Relaxed structures: In3Se4

Sheets with different numbers of (0001) layers were taken from layered In3Se4, stacked as in the bulk. Each sheet stands free in vacuum, and its atoms and in-plane lattice relaxed.

In3Se4 (R-3m), relaxed in LDA (CP2K):
{"group": "R-3m", "cell": {"a": 3.964, "c": 37.287}, "sites": [["In", "3a", 0, 0, 0], ["In", "6c", 0, 0, 0.4274], ["Se", "6c", 0, 0, 0.1293], ["Se", "6c", 0, 0, 0.2898]]}

A sheet of In3Se4 (R-3m), 1 layer, relaxed in r2SCAN+D3(BJ) (our DFT code):
7
Lattice="3.9876 0 0 -1.9938 3.4533 0 0 0 22.9432" pbc="T T F"
Se 0 0 6.594
In 0 2.302 7.901
Se 1.994 1.151 9.833
In 0 0 11.472
Se 0 2.302 13.11
In 1.994 1.151 15.043
Se 0 0 16.349

A sheet of In3Se4 (R-3m), 1 layer, relaxed in rVV10 (our DFT code):
7
Lattice="4.0729 0 0 -2.0364 3.5272 0 0 0 22.9432" pbc="T T F"
Se 0 0 6.471
In 0 2.351 7.81
Se 2.036 1.176 9.789
In 0 0 11.472
Se 0 2.351 13.155
In 2.036 1.176 15.133
Se 0 0 16.472

A sheet of In3Se4 (R-3m), 1 layer, relaxed in LDA (CP2K):
7
Lattice="3.9469 0 0 -1.9734 3.4181 0 0 0 22.9432" pbc="T T F"
Se 0 0 6.629
In 0 2.279 7.945
Se 1.973 1.139 9.843
In 0 0 11.472
Se 0 2.279 13.1
In 1.973 1.139 14.998
Se 0 0 16.314

A sheet of In3Se4 (R-3m), 2 layers, relaxed in r2SCAN+D3(BJ) (our DFT code):
14
Lattice="3.9885 0 0 -1.9943 3.4542 0 0 0 35.7057" pbc="T T F"
Se 0 0 6.561
In 0 2.303 7.868
Se 1.994 1.151 9.799
In 0 0 11.438
Se 0 2.303 13.078
In 1.994 1.151 15.005
Se 0 0 16.311
Se 0 2.303 19.395
In 1.994 1.151 20.701
Se 0 0 22.628
In 0 2.303 24.268
Se 1.994 1.151 25.907
In 0 0 27.838
Se 0 2.303 29.145

A sheet of In3Se4 (R-3m), 2 layers, relaxed in rVV10 (our DFT code):
14
Lattice="4.0812 0 0 -2.0406 3.5345 0 0 0 35.7057" pbc="T T F"
Se 0 0 6.45
In 0 2.356 7.785
Se 2.041 1.178 9.764
In 0 0 11.441
Se 0 2.356 13.125
In 2.041 1.178 15.094
Se 0 0 16.434
Se 0 2.356 19.271
In 2.041 1.178 20.612
Se 0 0 22.58
In 0 2.356 24.265
Se 2.041 1.178 25.942
In 0 0 27.921
Se 0 2.356 29.255

A sheet of In3Se4 (R-3m), 2 layers, relaxed in LDA (CP2K):
14
Lattice="3.952 0 0 -1.976 3.4226 0 0 0 35.7057" pbc="T T F"
Se 0 0 6.776
In 0 2.282 8.088
Se 1.976 1.141 9.986
In 0 0 11.611
Se 0 2.282 13.241
In 1.976 1.141 15.133
Se 0 0 16.455
Se 0 2.282 19.25
In 1.976 1.141 20.572
Se 0 0 22.465
In 0 2.282 24.095
Se 1.976 1.141 25.72
In 0 0 27.617
Se 0 2.282 28.93
